Relaxed structures from a DFT study of an adatom of F on free-standing monolayer 2H-WS2

They can include metastable forms and reference structures, such as a clean host or a free molecule. Learned potentials proposed many of the starting structures, and made any amorphous part.

A slab (FS72W36, charge +1), relaxed in HSE06:
109
Lattice="18.9535 0 0 -9.4768 16.4142 0 0 0 19" pbc="T T F"
S 0.012 1.837 7.245
S 3.167 1.822 7.249
S 6.324 1.822 7.243
S 9.481 1.822 7.243
S 12.64 1.822 7.249
S 15.794 1.836 7.245
S -1.574 4.56 7.248
S 1.589 4.562 7.245
S 4.746 4.557 7.243
S 7.903 4.557 7.242
S 11.06 4.557 7.243
S 14.217 4.562 7.244
S -3.154 7.294 7.242
S 0.006 7.294 7.242
S 3.165 7.292 7.243
S 6.324 7.291 7.243
S 9.481 7.291 7.243
S 12.641 7.292 7.243
S -4.732 10.027 7.242
S -1.574 10.028 7.242
S 1.584 10.027 7.242
S 4.741 10.022 7.245
S 7.903 10.026 7.249
S 11.065 10.022 7.245
S 6.312 12.75 7.245
S 9.494 12.75 7.245
S -6.309 12.762 7.248
S -3.152 12.763 7.242
S 0.004 12.763 7.242
S 3.161 12.762 7.248
S -7.874 15.497 7.245
S -4.726 15.499 7.245
S -1.574 15.5 7.243
S 1.579 15.5 7.244
S 4.728 15.497 7.245
S 7.903 15.499 7.287
W 0.058 0.027 8.81
W 6.327 -0.001 8.803
W 9.479 -0.001 8.802
W 15.749 0.027 8.812
W -1.574 2.738 8.808
W 1.588 2.745 8.807
W 4.748 2.735 8.804
W 7.903 2.734 8.802
W 11.058 2.735 8.803
W 14.218 2.744 8.807
W -3.156 5.473 8.803
W 0.009 5.473 8.803
W 3.168 5.47 8.803
W 6.324 5.468 8.802
W 9.482 5.468 8.802
W 12.638 5.47 8.802
W -4.733 8.204 8.802
W -1.574 8.205 8.801
W 1.585 8.204 8.802
W 4.744 8.2 8.803
W 7.903 8.2 8.804
W 11.062 8.2 8.803
W -6.31 10.935 8.804
W -3.153 10.94 8.801
W 0.005 10.94 8.801
W 3.162 10.935 8.803
W 6.315 10.931 8.807
W 9.491 10.931 8.808
W 7.903 13.615 8.811
W -7.887 13.673 8.808
W -4.727 13.676 8.804
W -1.574 13.675 8.802
W 1.58 13.676 8.803
W 4.739 13.673 8.808
W -6.3 16.408 8.808
W 3.153 16.408 8.807
S 7.905 15.498 10.179
S 0.015 1.85 10.373
S 3.172 1.825 10.364
S 6.326 1.823 10.362
S 9.48 1.823 10.362
S 12.634 1.825 10.364
S 15.791 1.85 10.373
S -1.574 4.567 10.362
S 1.59 4.568 10.364
S 4.747 4.558 10.362
S 7.903 4.556 10.361
S 11.059 4.558 10.362
S 14.216 4.568 10.364
S -3.153 7.296 10.361
S 0.006 7.296 10.361
S 3.164 7.292 10.361
S 6.324 7.289 10.362
S 9.482 7.289 10.362
S 12.642 7.292 10.361
S -4.73 10.026 10.362
S -1.574 10.028 10.36
S 1.582 10.026 10.361
S 4.736 10.018 10.364
S 7.903 10.019 10.364
S 11.069 10.018 10.365
S 6.303 12.741 10.373
S 9.503 12.741 10.373
S -6.304 12.759 10.363
S -3.15 12.762 10.362
S 0.003 12.762 10.361
S 3.156 12.758 10.362
S -7.861 15.493 10.373
S -4.72 15.498 10.365
S -1.574 15.499 10.361
S 1.573 15.498 10.364
S 4.714 15.492 10.373
F 7.911 15.494 11.758

A slab (FS72W36, net moment 1 μB), relaxed in HSE06:
109
Lattice="18.9535 0 0 -9.4768 16.4142 0 0 0 19" pbc="T T F"
S -0.012 1.816 7.086
S 3.152 1.818 7.081
S 6.311 1.817 7.079
S 9.468 1.818 7.078
S 12.626 1.817 7.079
S 15.787 1.817 7.084
S -1.587 4.553 7.089
S 1.571 4.556 7.081
S 4.73 4.554 7.079
S 7.89 4.555 7.078
S 11.049 4.555 7.079
S 14.209 4.554 7.083
S -3.167 7.289 7.084
S -0.01 7.288 7.084
S 3.15 7.292 7.079
S 6.31 7.291 7.078
S 9.47 7.291 7.079
S 12.628 7.29 7.081
S -4.747 10.026 7.083
S -1.589 10.025 7.082
S 1.57 10.025 7.08
S 4.729 10.026 7.078
S 7.89 10.027 7.079
S 11.048 10.027 7.081
S -6.327 12.762 7.084
S -3.169 12.761 7.082
S -0.01 12.76 7.08
S 3.149 12.761 7.079
S 6.308 12.761 7.079
S 9.47 12.764 7.083
S -7.907 15.498 7.089
S -4.749 15.497 7.084
S -1.589 15.496 7.08
S 1.57 15.496 7.079
S 4.73 15.497 7.081
S 7.888 15.498 7.084
W 1.578 2.734 8.637
W 4.734 2.731 8.637
W 7.89 2.731 8.636
W 11.047 2.73 8.637
W 14.203 2.728 8.639
W -0.008 5.466 8.644
W 3.153 5.47 8.638
W 6.311 5.467 8.636
W 9.469 5.466 8.636
W 12.628 5.466 8.639
W 15.787 5.467 8.644
W -1.588 8.202 8.642
W 1.571 8.202 8.639
W 4.731 8.203 8.636
W 7.889 8.202 8.636
W 11.048 8.202 8.639
W 14.206 8.202 8.641
W -3.168 10.937 8.641
W -0.009 10.937 8.639
W 3.15 10.937 8.637
W 6.309 10.937 8.637
W 9.468 10.938 8.639
W 12.627 10.937 8.641
W -4.747 13.673 8.642
W -1.589 13.673 8.639
W 1.57 13.673 8.638
W 4.728 13.672 8.638
W 7.885 13.671 8.639
W 11.049 13.674 8.644
W -6.326 16.41 8.644
W -3.167 16.409 8.639
W -0.009 16.409 8.637
W 3.148 16.408 8.638
W 6.307 16.408 8.642
W 17.359 2.727 8.651
W 9.462 16.405 8.651
S -0.028 1.807 10.176
S 3.159 1.82 10.199
S 6.313 1.819 10.196
S 9.468 1.819 10.195
S 12.623 1.817 10.196
S 15.772 1.816 10.202
S -1.588 4.56 10.206
S 1.576 4.561 10.199
S 4.733 4.556 10.195
S 7.89 4.555 10.194
S 11.047 4.554 10.195
S 14.205 4.552 10.199
S -3.168 7.291 10.2
S -0.007 7.292 10.199
S 3.153 7.292 10.196
S 6.31 7.29 10.194
S 9.468 7.29 10.195
S 12.626 7.289 10.198
S -4.747 10.025 10.199
S -1.588 10.026 10.199
S 1.571 10.026 10.197
S 4.73 10.025 10.195
S 7.888 10.025 10.195
S 11.047 10.025 10.198
S -6.325 12.76 10.201
S -3.167 12.761 10.199
S -0.009 12.761 10.197
S 3.149 12.76 10.196
S 6.306 12.759 10.196
S 9.466 12.761 10.199
S -7.901 15.494 10.206
S -4.744 15.497 10.199
S -1.587 15.497 10.196
S 1.569 15.496 10.196
S 4.726 15.495 10.198
S 7.88 15.486 10.202
F -0.585 1.489 11.922

A slab (FS72W36, net moment 1 μB), relaxed in HSE06:
109
Lattice="18.9535 0 0 -9.4768 16.4142 0 0 0 19" pbc="T T F"
S -0.005 1.825 7.082
S 3.151 1.826 7.076
S 6.311 1.827 7.072
S 9.471 1.827 7.07
S 12.631 1.827 7.071
S 15.79 1.828 7.075
S -1.583 4.561 7.077
S 1.574 4.561 7.077
S 4.732 4.562 7.074
S 7.891 4.563 7.071
S 11.05 4.563 7.07
S 14.211 4.564 7.072
S -3.162 7.298 7.073
S -0.004 7.297 7.075
S 3.154 7.298 7.075
S 6.312 7.299 7.074
S 9.471 7.299 7.071
S 12.631 7.298 7.071
S -4.742 10.033 7.072
S -1.583 10.033 7.073
S 1.576 10.033 7.075
S 4.734 10.035 7.077
S 7.891 10.036 7.076
S 11.053 10.034 7.072
S -6.323 12.769 7.074
S -3.163 12.768 7.072
S -0.004 12.768 7.072
S 3.156 12.769 7.076
S 6.314 12.771 7.082
S 9.473 12.771 7.077
S -7.903 15.504 7.078
S -4.742 15.504 7.072
S -1.585 15.504 7.071
S 1.573 15.504 7.071
S 4.732 15.504 7.074
S 7.896 15.503 7.079
W 0.001 0 8.645
W 3.157 0.001 8.632
W 6.314 0.003 8.629
W 9.471 0.003 8.629
W 12.627 0.003 8.63
W 15.783 0.007 8.631
W 1.574 2.739 8.637
W 4.733 2.738 8.631
W 7.892 2.739 8.629
W 11.05 2.739 8.628
W 14.208 2.742 8.63
W 17.368 2.738 8.637
W -0.005 5.474 8.634
W 3.154 5.474 8.633
W 6.313 5.474 8.631
W 9.471 5.475 8.629
W 12.63 5.475 8.629
W 15.789 5.475 8.631
W -1.584 8.21 8.631
W 1.575 8.21 8.633
W 4.734 8.21 8.633
W 7.892 8.21 8.631
W 11.052 8.209 8.629
W 14.211 8.21 8.63
W -3.163 10.945 8.63
W -0.004 10.945 8.631
W 3.154 10.945 8.634
W 6.312 10.946 8.637
W 9.475 10.944 8.632
W 12.633 10.944 8.63
W -7.899 13.68 8.635
W -4.741 13.68 8.631
W -1.584 13.681 8.63
W 1.574 13.681 8.631
W 4.733 13.682 8.637
W 7.898 13.678 8.644
S -0.005 1.833 10.199
S 3.156 1.825 10.192
S 6.314 1.826 10.188
S 9.471 1.827 10.186
S 12.628 1.828 10.187
S 15.784 1.834 10.192
S -1.586 4.565 10.192
S 1.575 4.564 10.193
S 4.735 4.562 10.19
S 7.893 4.562 10.187
S 11.05 4.563 10.186
S 14.208 4.565 10.189
S -3.164 7.299 10.189
S -0.005 7.299 10.191
S 3.154 7.298 10.191
S 6.314 7.297 10.19
S 9.473 7.297 10.188
S 12.631 7.298 10.187
S -4.742 10.033 10.188
S -1.584 10.034 10.189
S 1.574 10.033 10.191
S 4.732 10.032 10.193
S 7.895 10.033 10.191
S 11.054 10.031 10.189
S -6.319 12.767 10.191
S -3.162 12.769 10.188
S -0.006 12.769 10.189
S 3.151 12.769 10.192
S 6.308 12.766 10.198
S 9.481 12.759 10.195
S -7.888 15.502 10.195
S -4.739 15.504 10.189
S -1.584 15.505 10.187
S 1.571 15.506 10.188
S 4.724 15.506 10.192
S 7.91 15.495 10.169
F 8.441 15.187 11.93

A slab (FS72W36, charge -1), relaxed in HSE06:
109
Lattice="18.9535 0 0 -9.4768 16.4142 0 0 0 19" pbc="T T F"
S -0.009 1.825 7.093
S 3.145 1.831 7.085
S 6.308 1.828 7.089
S 9.468 1.828 7.09
S 12.628 1.828 7.089
S 15.791 1.831 7.086
S -1.586 4.565 7.094
S 1.569 4.565 7.093
S 4.727 4.566 7.091
S 7.887 4.565 7.09
S 11.049 4.565 7.09
S 14.209 4.566 7.091
S -3.166 7.301 7.095
S -0.009 7.301 7.096
S 3.149 7.301 7.094
S 6.307 7.302 7.091
S 9.468 7.302 7.089
S 12.629 7.302 7.091
S -4.746 10.038 7.094
S -1.588 10.036 7.096
S 1.57 10.036 7.096
S 4.729 10.038 7.093
S 7.884 10.039 7.085
S 11.052 10.039 7.085
S -6.33 12.774 7.093
S -3.169 12.77 7.094
S -0.009 12.77 7.095
S 3.151 12.77 7.094
S 6.313 12.774 7.093
S 9.468 12.782 7.084
S -7.915 15.503 7.085
S -4.747 15.502 7.085
S -1.588 15.505 7.091
S 1.571 15.505 7.091
S 4.73 15.502 7.086
S 7.897 15.503 7.085
W 3.141 0 8.634
W 6.306 0.004 8.645
W 9.468 0.004 8.648
W 12.63 0.004 8.645
W 15.795 0 8.635
W 1.569 2.739 8.649
W 4.727 2.739 8.645
W 7.888 2.74 8.646
W 11.049 2.74 8.646
W 14.209 2.739 8.645
W 17.367 2.738 8.649
W 6.308 5.477 8.648
W 9.468 5.478 8.646
W 12.628 5.477 8.648
W 7.889 8.216 8.645
W 11.048 8.216 8.645
W 6.31 10.951 8.649
W 9.468 10.959 8.634
W 12.626 10.951 8.649
W -4.75 13.684 8.649
W 4.733 13.684 8.649
W -0.009 5.477 8.652
W 3.149 5.476 8.65
W 15.787 5.476 8.65
W -1.588 8.213 8.654
W 1.57 8.213 8.654
W 4.729 8.214 8.65
W 14.207 8.214 8.651
W -3.168 10.948 8.653
W -0.009 10.948 8.654
W 3.15 10.948 8.652
W -1.589 13.683 8.651
W 1.572 13.683 8.65
W 7.898 13.689 8.656
W 11.038 13.689 8.656
W 9.468 16.409 8.656
S -0.009 1.822 10.209
S 3.146 1.817 10.201
S 6.306 1.827 10.202
S 9.468 1.829 10.204
S 12.63 1.827 10.202
S 15.79 1.817 10.201
S -1.588 4.561 10.208
S 1.571 4.561 10.208
S 4.729 4.561 10.205
S 7.888 4.565 10.204
S 11.048 4.565 10.204
S 14.207 4.561 10.205
S -3.169 7.3 10.209
S -0.009 7.3 10.211
S 3.152 7.3 10.209
S 6.312 7.303 10.205
S 9.468 7.304 10.202
S 12.624 7.303 10.205
S -4.751 10.038 10.209
S -1.589 10.037 10.212
S 1.571 10.037 10.211
S 4.733 10.038 10.208
S 7.897 10.046 10.201
S 11.039 10.046 10.201
S -6.333 12.776 10.209
S -3.171 12.774 10.208
S -0.009 12.774 10.209
S 3.154 12.774 10.208
S 6.315 12.775 10.209
S 9.468 12.785 10.221
S -7.917 15.501 10.221
S -4.759 15.51 10.201
S -1.591 15.509 10.205
S 1.574 15.509 10.205
S 4.742 15.51 10.201
S 7.899 15.501 10.221
F 9.473 14.593 11.916

A slab (FS72W36, charge +1), relaxed in rev-vdW-DF2:
109
Lattice="19.0394 0 0 -9.5197 16.4886 0 0 0 19" pbc="T T F"
S 0.005 1.847 7.204
S 3.175 1.833 7.208
S 6.347 1.833 7.201
S 9.518 1.833 7.201
S 12.691 1.833 7.207
S 15.861 1.847 7.203
S -1.587 4.584 7.207
S 1.59 4.586 7.204
S 4.762 4.58 7.202
S 7.933 4.58 7.201
S 11.104 4.58 7.201
S 14.276 4.586 7.204
S -3.174 7.33 7.203
S 0 7.33 7.203
S 3.174 7.328 7.203
S 6.347 7.326 7.202
S 9.519 7.326 7.202
S 12.692 7.328 7.203
S -4.759 10.075 7.203
S -1.587 10.076 7.204
S 1.585 10.075 7.203
S 4.757 10.071 7.205
S 7.933 10.074 7.208
S 11.109 10.071 7.205
S -6.343 12.822 7.208
S -3.172 12.824 7.203
S -0.002 12.824 7.203
S 3.169 12.822 7.208
S 6.336 12.812 7.204
S 9.53 12.812 7.204
S -7.918 15.569 7.204
S -4.754 15.572 7.204
S -1.587 15.573 7.202
S 1.58 15.572 7.204
S 4.744 15.569 7.204
S 7.933 15.573 7.232
W 0.048 0.027 8.786
W 6.35 0.003 8.779
W 9.516 0.003 8.779
W 15.818 0.028 8.786
W 7.933 2.749 8.778
W -1.587 2.753 8.784
W 1.59 2.759 8.783
W 4.764 2.75 8.78
W 11.102 2.75 8.779
W 14.276 2.759 8.783
W -3.176 5.5 8.781
W 0.003 5.5 8.781
W 3.177 5.498 8.779
W 6.347 5.495 8.778
W 9.519 5.495 8.778
W 12.689 5.498 8.779
W -4.76 8.244 8.78
W -1.587 8.244 8.78
W 1.587 8.244 8.78
W 4.76 8.24 8.78
W 7.933 8.239 8.78
W 11.106 8.24 8.78
W -6.344 10.988 8.781
W -3.173 10.992 8.78
W 0 10.992 8.78
W 3.171 10.988 8.781
W 6.339 10.983 8.783
W 9.528 10.983 8.783
W -7.929 13.738 8.785
W -4.755 13.741 8.781
W -1.587 13.741 8.78
W 1.582 13.741 8.781
W 4.755 13.738 8.784
W 7.933 13.685 8.786
W -6.335 16.486 8.783
W 3.162 16.486 8.783
S 7.933 15.572 10.168
S 3.181 1.836 10.357
S 6.349 1.834 10.355
S 9.517 1.834 10.355
S 12.685 1.836 10.357
S 0.009 1.861 10.365
S 15.857 1.86 10.365
S -1.587 4.59 10.357
S 1.592 4.591 10.358
S 4.763 4.581 10.356
S 7.933 4.58 10.354
S 11.103 4.581 10.355
S 14.274 4.591 10.358
S -3.174 7.331 10.357
S 0 7.331 10.357
S 3.174 7.328 10.356
S 6.347 7.324 10.356
S 9.519 7.324 10.356
S 12.692 7.327 10.356
S -4.758 10.074 10.357
S -1.587 10.076 10.355
S 1.584 10.074 10.357
S 4.753 10.066 10.358
S 7.933 10.067 10.358
S 11.113 10.066 10.358
S -6.338 12.82 10.357
S -3.171 12.823 10.357
S -0.003 12.823 10.357
S 3.165 12.82 10.357
S 6.326 12.802 10.365
S 9.54 12.802 10.365
S -7.904 15.566 10.365
S -4.748 15.572 10.358
S -1.587 15.573 10.356
S 1.575 15.572 10.358
S 4.731 15.566 10.365
F 7.932 15.57 11.799

A slab (FS72W36, net moment 1 μB), relaxed in rev-vdW-DF2:
109
Lattice="19.0394 0 0 -9.5197 16.4886 0 0 0 19" pbc="T T F"
S 0 1.831 7.044
S 3.171 1.832 7.039
S 6.346 1.832 7.036
S 9.52 1.832 7.036
S 12.694 1.832 7.037
S 15.867 1.833 7.039
S -1.585 4.579 7.041
S 1.587 4.579 7.041
S 4.76 4.58 7.038
S 7.933 4.58 7.037
S 11.106 4.58 7.036
S 14.281 4.581 7.037
S -3.171 7.328 7.038
S 0.002 7.327 7.039
S 3.174 7.328 7.04
S 6.346 7.329 7.038
S 9.519 7.329 7.037
S 12.694 7.328 7.036
S -4.758 10.075 7.036
S -1.584 10.075 7.038
S 1.588 10.075 7.04
S 4.761 10.077 7.041
S 7.932 10.078 7.04
S 11.109 10.075 7.036
S -6.345 12.824 7.038
S -3.171 12.823 7.036
S 0.002 12.823 7.038
S 3.176 12.824 7.042
S 6.347 12.825 7.045
S 9.522 12.825 7.039
S -7.933 15.57 7.039
S -4.758 15.571 7.036
S -1.586 15.572 7.036
S 1.586 15.571 7.037
S 4.76 15.572 7.04
S 7.935 15.571 7.033
W 6.348 -0.001 8.611
W 9.519 0 8.612
W 12.689 0 8.613
W 15.863 0.002 8.613
W -1.586 2.748 8.618
W 1.586 2.749 8.617
W 4.76 2.747 8.613
W 7.933 2.748 8.611
W 11.106 2.748 8.611
W 14.278 2.752 8.613
W -3.173 5.496 8.614
W 0.001 5.496 8.616
W 3.174 5.496 8.615
W 6.347 5.496 8.613
W 9.52 5.496 8.611
W 12.693 5.497 8.612
W -4.759 8.244 8.612
W -1.585 8.244 8.614
W 1.588 8.244 8.615
W 4.761 8.244 8.615
W 7.934 8.244 8.613
W 11.108 8.244 8.611
W -6.344 10.991 8.612
W -3.171 10.991 8.612
W 0.001 10.992 8.614
W 3.174 10.991 8.616
W 6.346 10.992 8.618
W 9.524 10.99 8.613
W -7.93 13.739 8.615
W -4.757 13.739 8.612
W -1.586 13.74 8.612
W 1.587 13.74 8.614
W 4.76 13.74 8.619
W 7.939 13.74 8.622
W -9.516 16.484 8.621
W -6.342 16.486 8.612
S 0.001 1.836 10.196
S 3.175 1.829 10.19
S 6.347 1.831 10.187
S 9.519 1.832 10.187
S 12.691 1.833 10.188
S 15.862 1.839 10.191
S -1.587 4.582 10.191
S 1.588 4.581 10.192
S 4.761 4.579 10.189
S 7.934 4.58 10.187
S 11.106 4.58 10.187
S 14.278 4.583 10.189
S -3.173 7.329 10.189
S 0 7.329 10.191
S 3.174 7.327 10.191
S 6.348 7.327 10.189
S 9.521 7.328 10.187
S 12.693 7.328 10.187
S -4.758 10.075 10.188
S -1.586 10.076 10.189
S 1.586 10.076 10.191
S 4.76 10.075 10.192
S 7.936 10.076 10.19
S 11.11 10.074 10.188
S -6.343 12.822 10.189
S -3.171 12.823 10.188
S 0 12.824 10.189
S 3.172 12.824 10.192
S 6.344 12.821 10.196
S 9.529 12.815 10.192
S -7.92 15.57 10.192
S -4.756 15.571 10.188
S -1.586 15.572 10.187
S 1.583 15.572 10.189
S 4.752 15.572 10.191
S 7.955 15.56 10.157
F 8.488 15.252 11.967

A slab (FS72W36, charge -1), relaxed in rev-vdW-DF2:
109
Lattice="19.0394 0 0 -9.5197 16.4886 0 0 0 19" pbc="T T F"
S -0.008 1.828 7.06
S 3.173 1.827 7.063
S 6.347 1.829 7.068
S 9.52 1.829 7.068
S 12.693 1.827 7.063
S 15.874 1.827 7.06
S -1.587 4.577 7.069
S 1.582 4.583 7.063
S 4.758 4.579 7.067
S 7.933 4.579 7.068
S 11.108 4.579 7.066
S 14.285 4.583 7.063
S -3.171 7.328 7.071
S -0.002 7.328 7.071
S 3.171 7.33 7.068
S 6.345 7.329 7.068
S 9.521 7.329 7.068
S 12.696 7.33 7.068
S -4.758 10.077 7.072
S -1.587 10.077 7.073
S 1.585 10.077 7.072
S 4.757 10.078 7.068
S 7.933 10.078 7.067
S 11.109 10.078 7.068
S -6.345 12.827 7.071
S -3.172 12.824 7.073
S -0.001 12.824 7.073
S 3.172 12.827 7.071
S 6.342 12.828 7.063
S 9.524 12.827 7.062
S -7.936 15.574 7.069
S -4.761 15.571 7.071
S -1.586 15.571 7.072
S 1.588 15.571 7.071
S 4.763 15.574 7.069
S 7.933 15.582 7.06
W 3.17 0 8.643
W 6.346 -0.001 8.645
W 9.521 -0.001 8.645
W 12.696 0 8.643
W 15.876 0.005 8.648
W 19.03 0.005 8.648
W 1.577 2.743 8.628
W 4.757 2.746 8.64
W 7.933 2.746 8.643
W 11.109 2.746 8.639
W 14.289 2.742 8.628
W 17.453 2.737 8.648
W -3.171 5.494 8.643
W -0.002 5.494 8.643
W 3.17 5.495 8.64
W 6.345 5.496 8.641
W 9.521 5.495 8.641
W 12.697 5.495 8.639
W -4.758 8.244 8.645
W -1.587 8.245 8.647
W 1.585 8.244 8.645
W 4.758 8.245 8.643
W 7.933 8.246 8.641
W 11.108 8.245 8.643
W -6.346 10.994 8.645
W -3.173 10.993 8.648
W 0 10.993 8.649
W 3.173 10.994 8.645
W 6.346 10.996 8.64
W 9.52 10.996 8.639
W -7.934 13.744 8.643
W -4.76 13.74 8.647
W -1.587 13.74 8.649
W 1.587 13.74 8.647
W 4.761 13.744 8.643
W 7.933 13.752 8.628
S -0.014 1.824 10.234
S 3.16 1.834 10.213
S 6.343 1.833 10.218
S 9.523 1.833 10.218
S 12.706 1.834 10.213
S 15.881 1.824 10.234
S -1.587 4.571 10.22
S 1.582 4.568 10.213
S 4.756 4.578 10.214
S 7.933 4.58 10.216
S 11.11 4.578 10.214
S 14.285 4.568 10.213
S -3.173 7.324 10.22
S 0 7.324 10.22
S 3.172 7.325 10.218
S 6.346 7.328 10.216
S 9.52 7.328 10.216
S 12.694 7.325 10.218
S -4.761 10.076 10.221
S -1.587 10.076 10.224
S 1.588 10.076 10.222
S 4.762 10.079 10.218
S 7.933 10.081 10.214
S 11.104 10.079 10.218
S -6.35 12.827 10.22
S -3.174 12.825 10.224
S 0.001 12.825 10.224
S 3.177 12.827 10.22
S 6.355 12.835 10.213
S 9.512 12.835 10.213
S -7.941 15.577 10.22
S -4.764 15.574 10.22
S -1.587 15.574 10.221
S 1.591 15.574 10.22
S 4.768 15.577 10.221
S 7.933 15.589 10.234
F 17.455 0.916 11.94
